Relaxed structures: amorphous SiO2/HfO2 with an oxide layer of 75% Zr and 25% Te

Each slab has the added oxide between SiO2 below and HfO2 above. Learned potentials melted, quenched and relaxed it. DFT then relaxed only its middle, for up to 12 steps.

A slab (Hf24O112Si24Te2Zr6), relaxed in r2SCAN:
168
Lattice="10.5 0 0 0 10.5 0 0 0 29" pbc="T T F"
O 7.251 0.693 5.019
O 4.544 0.043 5.103
O 0.292 7.362 5.05
O 9.718 9.804 5.135
O 3.735 7.748 5.244
O 1.915 9.595 5.175
O 5.562 2.706 5.493
O 0.119 4.393 5.468
Si 0.486 8.895 5.62
Si 3.477 9.357 5.625
Si 5.759 1.071 5.656
O 9.642 1.796 5.75
O 4.323 5.068 5.75
Si 8.717 0.44 5.751
Si 0.344 5.976 5.947
Si 3.5 6.407 6.206
Si 5.507 4.121 6.365
O 1.92 6.02 6.424
Si 10.071 3.192 6.462
O 6.832 5.11 6.497
O 9.479 6.137 6.876
O 8.721 3.647 7.227
O 8.28 10.356 7.223
O 5.866 0.78 7.253
O 0.529 8.757 7.254
O 3.595 9.379 7.254
Si 8.234 5.179 7.364
O 4.152 6.838 7.633
O 6.113 8.684 7.639
O 0.654 3.058 7.678
O 5.189 3.599 7.873
Si 6.819 10.139 7.906
Si 4.563 8.34 8.058
O 0.574 0.648 8.25
O 2.921 2.099 8.35
Si 0.458 9.596 8.626
Si 1.33 2.04 8.68
O 8.006 5.624 8.892
Si 4.315 2.654 8.975
O 9.567 9.344 9.449
O 6.838 10.287 9.498
O 4.52 8.983 9.566
O 1.643 9.105 9.62
O 4.85 1.312 9.801
O 1.012 2.568 10.18
O 3.973 3.671 10.191
Si 5.335 10.301 10.191
Si 7.688 5.256 10.44
O 6.058 5.18 10.451
O 8.43 3.806 10.726
O 9.09 1.049 10.8
Si 9.348 9.947 10.943
Si 4.773 4.613 11.234
Si 1.593 8.874 11.237
O 8.063 6.42 11.502
O 1.593 7.279 11.525
Si 8.728 2.439 11.555
Si 1.151 3.064 11.723
O 3.779 5.791 11.716
Te 6.694 8.073 11.705
O 0.229 9.635 11.747
O 5.62 9.869 11.71
O 8.227 9.175 11.828
O 1.389 4.663 11.906
O 2.803 9.62 11.98
Si 2.261 6.006 12.29
O 7.381 2.097 12.357
O 2.24 2.169 12.446
O 10.134 2.723 12.452
O 5.352 3.845 12.528
Si 6.009 2.512 13.145
O 4.893 1.38 13.226
Zr 3.106 0.55 13.307
O 6.435 8.002 13.55
O 2.299 6.338 13.865
O 1.434 0.653 14.483
O 6.577 2.769 14.629
Te 9.535 5.668 14.827
Zr 0.074 2.187 14.881
O 1.448 3.555 15.015
O 3.582 9.791 15.015
O 9.315 3.845 15.11
Zr 5.517 8.821 15.18
O 6.66 0.096 15.405
O 8.779 1.224 15.442
Si 7.177 1.638 15.589
Hf 2.732 6.435 15.808
O 4.428 7.395 15.844
O 10.438 9.486 15.809
O 8.106 6.203 15.862
O 0.392 6.186 16.048
O 3.666 4.757 16.115
Zr 1.844 10.042 16.221
Zr 8.647 9.73 16.456
O 3.552 1.663 16.572
O 6.989 8.409 16.597
Hf 2.488 3.355 16.655
O 0.754 1.704 16.794
O 6.904 2.163 17.056
O 1.898 7.995 17.061
Hf 7.567 6.766 17.778
O 9.308 8.164 17.882
O 1.804 5.183 17.972
O 6.071 5.602 18.174
Hf 0.423 6.783 18.164
O 2.188 0.008 18.277
O 8.965 0.174 18.254
O 9.219 5.611 18.313
O 5.676 0.071 18.402
Hf 4.039 1.29 18.473
O 9.181 2.666 18.573
Hf 0.411 1.677 18.834
O 2.409 2.686 18.764
Zr 7.308 1.689 18.902
O 5.227 2.724 19.094
O 7.322 8.226 19.476
O 0.565 8.253 19.676
O 3.963 8.277 19.705
Hf 5.798 4.558 19.817
Hf 9.154 9.282 19.751
Hf 9.152 4.284 19.88
Hf 2.069 4.421 19.868
Hf 2.301 9.295 19.912
Hf 5.672 9.284 19.922
O 0.444 3.151 20.204
O 7.405 3.198 20.185
O 0.485 5.679 20.246
O 0.325 0.249 20.278
O 3.842 0.309 20.347
O 3.902 5.226 20.318
O 7.468 0.171 20.376
O 7.515 5.626 20.407
O 2.184 4.363 21.989
O 5.683 4.361 21.987
O 9.18 4.363 21.99
O 2.185 9.613 21.986
O 5.682 9.61 21.988
O 9.181 9.613 21.985
O 2.184 1.64 22.182
O 5.682 1.637 22.183
O 9.182 1.639 22.181
O 2.182 6.888 22.181
O 5.682 6.885 22.182
O 9.182 6.888 22.182
Hf 0.432 0.525 22.469
Hf 3.932 0.522 22.473
Hf 7.432 0.522 22.473
Hf 0.431 5.773 22.473
Hf 3.931 5.772 22.471
Hf 7.431 5.772 22.473
Hf 2.184 3.108 23.573
Hf 5.683 3.107 23.571
Hf 9.182 3.108 23.573
Hf 2.183 8.358 23.569
Hf 5.683 8.356 23.572
Hf 9.182 8.358 23.569
O 0.432 4.402 23.946
O 3.933 4.399 23.944
O 7.43 4.399 23.945
O 3.932 9.649 23.945
O 7.433 9.649 23.944
O 0.431 9.651 23.939
O 0.432 1.96 23.997
O 3.932 1.958 24
O 7.433 1.958 23.999
O 0.432 7.211 23.997
O 3.931 7.208 23.996
O 7.432 7.208 23.998

A slab (Hf24O112Si24Te2Zr6), relaxed in r2SCAN:
168
Lattice="10.5 0 0 0 10.5 0 0 0 29" pbc="T T F"
O 6.674 5.241 5.016
O 9.338 4.465 5.157
O 8.583 6.984 5.245
O 5.724 2.921 5.26
O 5.652 0.36 5.389
O 0.932 2.723 5.532
O 3.814 4.537 5.471
O 0.122 8.522 5.488
O 7.84 9.416 5.484
Si 8.158 5.497 5.646
O 5.369 8.294 5.636
O 1.144 0.239 5.731
Si 5.435 4.437 5.715
O 3.397 1.702 5.823
O 3.029 6.829 5.852
Si 9.041 8.372 5.902
Si 5.002 1.686 6.006
Si 6.322 9.556 6.05
Si 0.051 3.935 6.11
Si 1.845 1.586 6.233
O 1.177 5.092 6.332
Si 1.333 9.261 6.334
Si 2.759 5.348 6.434
O 2.973 9.179 6.377
Si 4.019 7.942 6.468
O 5.596 4.886 7.277
O 8.157 5.403 7.273
O 9.838 3.473 7.505
O 8.956 8.503 7.524
O 5.412 1.902 7.551
O 6.14 9.698 7.668
O 1.737 1.59 7.853
O 4.577 7.365 7.904
O 0.969 8.95 7.891
O 3.217 5.222 8.016
Si 8.679 4.283 8.323
Si 4.744 5.787 8.33
Si 9.995 9.21 8.536
O 9.903 0.354 8.586
O 7.448 3.324 8.782
Si 6.138 2.337 8.955
Si 0.777 1.145 9.056
Si 5.761 9.869 9.233
O 6.39 0.842 9.647
O 9.299 4.959 9.64
O 4.166 9.793 9.621
O 5.565 6.015 9.713
O 1.635 0.075 9.926
O 0.476 2.444 9.942
O 5.097 3.188 9.869
O 9.862 8.544 9.997
O 6.473 8.63 10.011
Si 2.869 9.772 10.602
Si 6.329 7.134 10.662
O 2.146 8.198 10.717
O 7.842 6.642 10.977
O 2.851 2.661 11.056
Si 9.029 5.534 11.13
Si 4.324 3.286 11.311
Si 1.272 2.63 11.354
O 10.465 6.384 11.48
Te 0.425 8.184 11.53
O 8.671 1.547 11.926
O 4.129 4.774 11.923
O 5.552 7.268 12.069
O 3.094 10.258 12.09
O 0.843 1.333 12.25
O 0.674 3.812 12.239
Te 8.093 10.314 12.245
O 8.694 4.473 12.265
O 5.139 2.473 12.412
O 6.35 10.478 12.838
Zr 9.606 2.887 13.219
Zr 4.841 5.939 13.34
Zr 2.055 0.552 13.706
Zr 5.626 1.484 14.025
O 8.834 10.113 13.952
O 7.587 2.445 14.142
O 1.471 9.179 14.134
O 6.308 5.106 14.235
O 3.718 1.104 14.522
O 0.671 1.918 14.693
O 10.252 7.251 14.805
O 3.665 6.51 14.887
O 9.536 4.041 15.084
Si 0.664 8.494 15.344
Hf 7.268 3.906 15.448
O 5.489 2.857 15.706
O 6.198 0.097 15.766
O 4.058 8.902 15.864
Zr 8.441 10.121 16.011
Zr 10.041 5.806 16.138
Si 3.348 7.476 16.13
O 10.366 9.565 16.209
O 1.728 7.666 16.321
O 8.047 5.559 16.415
O 8.868 1.729 16.514
Hf 0.226 2.627 16.473
O 7.779 8.424 16.634
Si 5.004 9.945 16.654
O 1.127 4.633 16.831
O 4.163 0.64 17.396
Hf 4.948 2.501 17.583
O 3.742 6.834 17.604
O 1.128 1.402 17.711
O 6.831 3.631 17.734
O 9.566 6.712 18.042
O 5.507 9.164 18.009
O 3.508 3.649 18.053
O 9.452 3.659 18.07
O 8.14 10.459 18.174
Hf 2.595 5.292 18.342
Hf 8.042 1.933 18.43
Hf 7.94 5.305 18.424
Hf 7.536 8.594 18.626
O 6.551 6.645 18.845
O 6.11 1.553 18.999
Hf 1.65 0.529 19.438
O 0.994 9.038 19.452
O 1.014 5.444 19.573
Hf 4.814 7.377 19.703
Hf 10.496 7.423 19.788
Hf 5.014 10.489 19.756
O 3.45 1.277 19.949
Hf 10.4 3.688 19.895
O 3.655 5.75 20.025
O 8.872 8.505 20.1
O 3.611 8.962 20.083
O 8.8 2.232 20.165
O 8.881 5.288 20.194
O 6.235 8.908 20.248
O 0.962 2.109 20.264
O 4.816 0.168 21.826
O 10.068 0.176 21.83
O 4.811 3.671 21.821
O 10.062 3.685 21.827
O 4.818 7.166 21.829
O 10.07 7.19 21.838
O 2.287 0.174 22.023
O 7.537 0.175 22.026
O 2.281 3.674 22.014
O 7.534 3.68 22.021
O 2.288 7.177 22.026
O 7.54 7.179 22.033
Hf 3.398 1.925 22.303
Hf 8.647 1.929 22.307
Hf 3.401 5.423 22.304
Hf 8.652 5.429 22.317
Hf 3.403 8.925 22.309
Hf 8.656 8.929 22.321
Hf 0.814 0.178 23.415
Hf 6.063 0.172 23.414
Hf 0.814 3.678 23.41
Hf 6.059 3.673 23.409
Hf 0.819 7.179 23.421
Hf 6.065 7.172 23.417
O 1.957 1.929 23.833
O 4.762 1.924 23.78
O 7.204 1.926 23.832
O 10.013 1.937 23.781
O 1.963 5.424 23.832
O 4.766 5.417 23.783
O 7.209 5.422 23.842
O 10.021 5.433 23.791
O 1.963 8.929 23.838
O 4.768 8.921 23.787
O 7.209 8.926 23.844
O 10.019 8.937 23.802

A slab (Hf24O112Si24Te2Zr6), relaxed in r2SCAN:
168
Lattice="10.5 0 0 0 10.5 0 0 0 29" pbc="T T F"
O 9.456 5.36 5.102
O 6.75 5.894 5.124
O 4.896 7.964 5.098
O 4.37 0.25 5.399
O 0.571 7.324 5.399
O 1.628 4.806 5.485
O 2.514 9.02 5.5
O 4.18 5.397 5.556
Si 5.356 6.507 5.717
O 3.513 2.834 5.844
Si 0.357 5.767 5.838
Si 4.083 9.208 5.823
O 6.089 2.103 5.865
Si 8.049 5.33 5.929
O 0.042 10.028 5.853
Si 1.043 8.726 6.059
Si 4.574 1.642 6.217
Si 3.06 4.377 6.157
O 7.927 3.803 6.438
O 8.487 1.21 6.634
Si 7.349 2.369 6.846
Si 9.803 0.37 7.057
O 8.207 6.273 7.25
O 5.62 6.753 7.3
O 4.476 9.098 7.403
O 0.142 5.611 7.459
O 1.114 8.47 7.651
O 4.504 1.344 7.821
O 0.369 1.413 7.761
O 2.906 4.525 7.781
Si 4.758 7.742 8.237
O 9.441 9.755 8.185
O 6.78 2.412 8.382
Si 9.351 6.058 8.364
O 3.315 7.041 8.404
Si 0.017 8.71 8.809
Si 5.616 1.459 8.985
Si 3.119 5.576 8.998
O 9.686 7.39 9.179
Si 0.611 1.811 9.332
O 6.255 0.084 9.53
O 8.797 4.991 9.451
O 0.561 3.424 9.582
O 5.525 8.023 9.581
O 2.138 1.286 9.687
O 1.776 5.669 9.881
O 4.367 5.215 9.975
O 4.744 2.141 10.168
O 0.745 9.208 10.16
O 10.024 1.292 10.436
Si 5.892 9.307 10.485
Si 3.23 1.967 10.648
Si 1.297 4.371 10.674
O 6.59 4.296 10.908
Si 8.175 4.706 10.931
O 2.616 3.417 11.022
O 4.496 9.73 11.224
Si 5.207 5.011 11.354
O 7.072 8.796 11.405
O 8.971 3.448 11.549
Si 0.765 8.963 11.765
Si 9.752 2.079 11.869
O 8.323 6.001 11.858
O 0.733 7.414 12.14
O 3.333 1.365 12.174
O 0.947 4.747 12.186
O 5.539 6.375 12.202
O 2.102 9.647 12.396
O 9.945 9.617 12.434
Si 3.593 10.239 12.453
O 0.667 2.235 12.632
O 4.317 4.31 12.571
O 8.751 1.319 12.916
Zr 7.4 7.436 12.87
Zr 2.315 3.293 13.266
Si 9.007 10.339 13.527
O 7.554 9.605 13.701
Zr 0.784 6.369 13.796
O 4.4 10.093 13.823
O 2.98 7.423 13.93
Zr 4.342 5.937 14.012
O 8.951 7.308 14.219
O 2.394 5.006 14.26
O 5.936 7.452 14.429
O 10.067 4.837 14.668
O 3.788 2.546 14.812
Hf 5.997 9.731 15.015
O 9.633 10.272 15.022
O 5.815 4.767 15.068
O 1.268 2.723 15.242
O 0.754 7.752 15.274
Te 9.969 3.287 15.622
Zr 5.542 2.979 15.712
Zr 2.733 8.484 15.661
Hf 9.374 8.476 15.849
O 6.386 1.038 15.864
O 2.29 10.417 15.877
O 4.031 6.242 16.225
O 4.699 8.848 16.207
O 7.319 8.603 16.315
Hf 2.658 1.7 16.366
Hf 5.942 7.081 16.546
O 7.145 3.179 17.249
O 10.24 4.044 17.316
O 4.475 2.36 17.399
O 7.458 5.969 17.408
O 2.228 7.816 17.468
O 9.873 8.348 17.777
O 1.482 2.039 17.898
Hf 6.664 1.093 18.054
Hf 3.26 6.239 18.24
O 4.988 7.419 18.306
O 8.158 0.011 18.387
O 3.009 4.239 18.605
Te 7.382 4.542 18.61
O 5.198 10.461 18.573
O 1.216 5.926 18.792
Hf 0.975 3.898 18.924
O 5.528 4.784 18.889
Hf 1.024 8.085 19.155
O 2.516 9.774 19.279
Hf 4.491 3.046 19.391
Hf 1.261 0.784 19.594
Hf 4.662 8.897 19.622
Hf 8.584 8.931 19.55
O 6.37 2.304 19.708
O 10.393 9.879 19.779
O 10.434 2.486 19.939
O 3.074 7.418 19.97
O 6.629 8.385 20.024
O 2.92 2.082 20.07
O 9.831 7.41 20.077
O 1.274 0.728 21.649
O 1.274 5.978 21.65
O 4.784 0.728 21.651
O 8.275 0.726 21.654
O 4.781 5.979 21.652
O 8.275 5.975 21.653
O 1.273 3.251 21.842
O 4.776 3.253 21.844
O 8.273 3.251 21.85
O 1.276 8.502 21.841
O 4.778 8.503 21.845
O 8.276 8.502 21.847
Hf 3.026 2.139 22.133
Hf 6.525 2.135 22.139
Hf 10.023 2.136 22.136
Hf 3.026 7.389 22.133
Hf 6.527 7.386 22.137
Hf 10.025 7.387 22.135
Hf 1.275 4.723 23.231
Hf 4.776 4.722 23.234
Hf 8.274 4.722 23.237
Hf 1.277 9.972 23.232
Hf 4.779 9.972 23.234
Hf 8.277 9.971 23.236
O 3.027 0.765 23.602
O 6.526 0.762 23.612
O 10.026 0.764 23.609
O 3.024 6.015 23.603
O 6.525 6.012 23.61
O 10.024 6.014 23.608
O 3.023 3.575 23.657
O 6.522 3.572 23.664
O 10.026 3.574 23.661
O 3.026 8.825 23.659
O 6.527 8.821 23.663
O 10.029 8.824 23.659

A slab (Hf24O112Si24Te2Zr6), relaxed in r2SCAN:
168
Lattice="10.5 0 0 0 10.5 0 0 0 30" pbc="T T F"
O 3.771 7.743 5.487
O 9.585 5.311 5.591
O 9.465 2.635 5.714
O 9.933 0.17 5.765
O 1.26 6.575 5.764
O 5.697 9.625 5.768
O 1.648 9.165 5.865
O 7.476 1.032 6.128
O 9.752 8.157 6.144
Si 2.315 7.725 6.183
Si 10.224 6.617 6.329
O 6.062 6.858 6.258
Si 5.131 8.196 6.274
Si 9.016 1.282 6.481
O 4.958 1.707 6.464
Si 9.757 3.975 6.519
Si 0.182 9.459 6.481
Si 6.038 0.501 6.591
O 5.662 4.224 6.833
O 0.708 3.971 7.236
Si 4.71 3.021 7.402
O 3.136 3.356 7.43
Si 5.891 5.716 7.432
O 8.655 4.036 7.707
O 2.402 7.455 7.793
O 4.741 8.423 7.845
O 9.818 6.382 7.9
O 9.345 1.273 8.102
O 0.458 9.829 8.057
O 6.136 0.165 8.15
Si 1.774 3.389 8.301
O 4.539 5.926 8.324
O 7.151 5.95 8.421
Si 8.667 5.42 8.541
Si 3.788 7.325 8.6
O 1.317 1.88 8.732
Si 0.189 0.711 8.891
O 5.104 2.772 8.947
O 1.972 4.356 9.558
Si 5.744 10.36 9.708
O 4.138 10.051 9.928
O 9.131 5.538 10.084
O 3.523 7.563 10.155
O 0.018 0.223 10.376
Si 5.044 2.441 10.529
O 6.04 1.179 10.627
O 6.554 9.203 10.551
O 10.094 8.078 10.982
Si 3.497 8.966 10.977
O 3.544 2.003 11.07
Si 1.938 4.694 11.133
Si 9.946 6.448 11.163
O 0.953 5.923 11.345
O 1.97 9.278 11.437
Si 0.336 9.494 11.385
O 5.522 3.662 11.495
O 3.388 5.144 11.697
O 1.491 3.35 11.954
Si 6.218 8.857 12.133
O 4.566 8.812 12.209
Si 2.671 2.319 12.424
O 9.169 6.057 12.518
O 6.953 7.466 12.542
Si 4.502 4.357 12.578
O 10.165 10.185 12.684
O 2.056 1.117 13.305
O 6.746 9.911 13.261
O 3.715 3.152 13.37
Si 8.231 6.976 13.441
O 5.183 5.256 13.7
O 9.169 8.165 13.962
Zr 9.193 10.061 14.345
O 7.805 6.079 14.709
O 4.021 0.466 14.988
O 7.836 0.985 15.018
O 0.79 10.019 15.182
Zr 5.979 10.269 15.167
Te 2.254 0.971 15.297
Zr 6.243 5.168 15.354
O 5.136 8.515 15.595
Te 10.427 4.191 15.712
O 6.76 3.384 15.823
O 7.648 9.053 15.809
O 1.656 4.092 16.219
O 9.739 2.529 16.394
O 2.462 7.498 16.7
Zr 7.801 2.038 16.803
Zr 0.995 8.777 16.878
O 6.24 0.607 17.093
O 9.556 5.111 17.123
O 5.594 6.008 17.076
Zr 4.355 7.723 17.148
O 9.665 7.922 17.115
O 2.397 10.379 17.108
Si 8.452 8.989 17.173
O 9.323 10.411 17.259
O 7.293 3.678 18.566
O 7.56 8.985 18.556
O 4.448 9.22 18.651
O 0.869 9.349 18.877
O 7.914 1.232 18.995
O 4.317 1.296 19.038
O 4.229 4.136 18.952
O 0.955 4.175 19.009
O 0.929 6.681 19.002
Hf 6.038 0.128 19.104
O 0.877 1.38 19.051
Hf 6.041 5.23 19.128
Hf 9.754 5.437 19.056
O 7.838 6.331 19.106
O 4.21 6.675 19.051
Hf 2.613 0.171 19.178
Hf 9.729 0.219 19.293
Hf 2.58 5.294 19.428
Hf 7.733 2.774 20.415
O 9.433 3.917 20.409
Hf 7.795 7.863 20.445
Hf 0.814 2.812 20.504
Hf 4.326 2.763 20.494
Hf 0.83 8.001 20.511
Hf 4.385 8.05 20.53
O 9.483 9.157 20.528
O 2.657 9.189 20.598
O 6.124 9.175 20.616
O 6.062 3.951 20.765
O 2.571 1.417 20.919
O 6.086 1.386 20.857
O 2.593 3.93 20.892
O 6.038 6.636 20.894
O 9.641 6.681 20.921
O 9.595 1.445 20.951
O 2.554 6.66 20.993
O 0.821 2.555 22.602
O 4.326 2.554 22.595
O 7.825 2.555 22.598
O 0.826 7.806 22.612
O 4.327 7.806 22.612
O 7.829 7.809 22.613
O 0.825 0.028 22.799
O 4.325 0.027 22.798
O 7.825 0.028 22.806
O 0.827 5.28 22.799
O 4.327 5.28 22.795
O 7.826 5.282 22.8
Hf 2.575 1.144 23.082
Hf 6.075 1.143 23.084
Hf 9.574 1.145 23.087
Hf 2.577 6.397 23.093
Hf 6.076 6.398 23.092
Hf 9.577 6.398 23.094
Hf 0.825 3.808 24.186
Hf 4.325 3.807 24.18
Hf 7.824 3.807 24.184
Hf 0.825 9.062 24.194
Hf 4.325 9.061 24.195
Hf 7.825 9.059 24.198
O 2.576 2.515 24.551
O 6.074 2.513 24.553
O 9.572 2.515 24.559
O 2.577 4.956 24.613
O 6.073 4.954 24.613
O 9.575 4.955 24.614
O 2.575 7.768 24.566
O 6.077 7.765 24.568
O 9.578 7.767 24.569
O 2.575 10.211 24.616
O 6.072 10.208 24.619
O 9.576 10.21 24.62

A slab (Hf24O112Si24Te2Zr6), relaxed in r2SCAN:
168
Lattice="10.5 0 0 0 10.5 0 0 0 29" pbc="T T F"
O 0.125 0.099 5.021
O 0.422 7.996 5.078
O 2.744 9.601 5.228
O 8.546 9.056 5.324
O 8.246 1.367 5.445
Si 1.164 9.407 5.486
O 7.656 3.997 5.629
O 8.871 6.288 5.588
Si 9.131 0.048 5.727
Si 9.46 7.758 5.808
O 4.395 0.877 6.177
O 6.388 6.367 6.165
O 4.925 8.612 6.242
Si 7.792 2.586 6.435
Si 7.702 5.45 6.364
Si 3.871 9.848 6.412
O 3.899 6.18 6.885
Si 5.206 7.167 6.925
O 3.931 3.467 6.989
O 6.352 2.299 7.088
O 1.158 9.436 7.098
Si 4.771 2.083 7.221
O 9.624 7.905 7.444
O 9.299 10.493 7.357
O 8.867 2.793 7.646
Si 3.706 4.853 7.821
Si 10.282 9.322 7.904
O 7.91 5.144 7.969
O 3.472 9.816 8
O 2.251 5.004 8.519
O 5.641 7.363 8.49
O 4.45 1.598 8.734
Si 8.786 3.986 8.757
O 10.313 4.43 8.758
O 4.717 5.057 9.112
Si 4.396 0.037 9.192
O 10.368 9.185 9.53
O 6.01 10.333 9.54
Si 1.116 4.71 9.628
Si 4.884 6.587 9.675
O 3.473 7.377 9.935
O 8.329 3.483 10.174
O 8.457 0.777 10.386
O 1.677 3.492 10.5
O 3.65 10.018 10.54
Si 6.841 0.77 10.61
O 0.898 1.083 10.619
O 6.284 2.28 10.636
O 0.568 5.759 10.743
Si 3.139 8.554 11.014
O 5.694 6.613 11.072
Si 0.013 8.796 11.122
Si 9.849 0.924 11.219
Te 6.981 3.983 11.417
O 1.595 8.589 11.399
Si 1.172 2.427 11.593
O 8.318 5.456 11.603
Si 9.835 5.934 11.842
O 9.719 7.554 11.752
O 9.938 10.024 12.025
O 6.497 0.222 12.123
O 10.055 2.326 12.065
O 3.914 8.049 12.37
Si 4.935 6.713 12.526
O 4.061 5.374 12.755
O 4.882 2.321 12.899
O 2.064 2.641 12.896
O 7.664 3.235 13.05
O 10.34 5.257 13.24
Si 5.618 0.947 13.267
O 5.853 7.254 13.723
Te 1.977 6.633 13.783
Hf 3.633 3.546 13.898
O 4.666 10.374 14.031
Si 7.709 2.562 14.518
O 0.643 7.748 14.462
O 6.618 1.347 14.565
O 1.961 4.935 14.785
O 9.242 2.21 14.878
Zr 4.844 8.525 14.932
O 3.231 7.285 15.035
Zr 10.497 4.361 15.135
O 4.996 4.538 15.076
O 3.662 2.28 15.413
O 7.332 3.547 15.766
O 9.915 5.957 15.967
Si 6.168 4.707 16.094
Zr 10.088 8.102 16.14
O 6.114 9.532 16.111
Zr 4.692 0.834 16.182
O 0.876 9.836 16.158
O 8.853 9.796 16.244
Hf 10.203 0.961 16.308
O 0.823 2.76 16.258
O 6.839 6.144 16.276
O 3.555 9.696 16.317
O 6.177 1.174 17.669
O 5.935 4.276 17.708
O 0.848 7.827 17.744
Zr 2.183 9.663 17.849
Zr 7.293 9.676 17.782
O 3.471 1.192 17.9
O 8.86 1.323 17.864
O 8.726 7.836 17.882
O 0.935 0.976 18.019
O 3.27 4.543 17.995
O 0.799 4.652 18.009
Hf 1.91 2.88 18.127
O 3.347 7.866 18.145
O 6.236 7.995 18.131
O 8.495 4.48 18.152
Hf 7.315 6.274 18.273
Hf 7.371 2.773 18.367
Hf 2.081 6.221 18.449
Hf 4.681 1.03 19.544
Hf 4.619 4.447 19.503
Hf 4.768 8.091 19.538
O 5.86 9.905 19.506
Hf 10.028 0.924 19.586
Hf 9.949 4.558 19.554
O 5.794 6.128 19.628
Hf 9.956 8.033 19.554
O 0.638 9.651 19.597
O 0.555 2.785 19.664
O 5.862 2.761 19.74
O 8.594 9.786 19.828
O 3.264 2.773 19.949
O 0.61 6.329 19.854
O 3.354 9.818 19.888
O 8.545 2.686 20.023
O 3.304 6.162 20.041
O 8.564 6.302 19.997
O 4.446 1.006 21.636
O 9.698 1.008 21.648
O 4.446 4.513 21.641
O 9.697 4.51 21.649
O 4.445 8.006 21.638
O 9.698 8.004 21.648
O 1.919 1.006 21.834
O 7.17 1.007 21.838
O 1.916 4.51 21.828
O 7.171 4.508 21.838
O 1.915 8.004 21.834
O 7.17 8.008 21.84
Hf 3.035 2.759 22.116
Hf 8.288 2.757 22.128
Hf 3.036 6.257 22.121
Hf 8.288 6.259 22.132
Hf 3.034 9.755 22.118
Hf 8.286 9.758 22.13
Hf 0.453 1.006 23.229
Hf 5.696 1.006 23.222
Hf 0.454 4.506 23.23
Hf 5.7 4.508 23.226
Hf 0.451 8.005 23.232
Hf 5.695 8.007 23.226
O 1.6 2.76 23.645
O 4.403 2.758 23.59
O 6.844 2.757 23.65
O 9.658 2.757 23.603
O 4.402 6.266 23.599
O 9.655 6.263 23.608
O 4.403 9.759 23.591
O 9.659 9.759 23.601
O 1.6 6.252 23.652
O 6.843 6.256 23.654
O 1.601 9.754 23.651
O 6.844 9.758 23.654
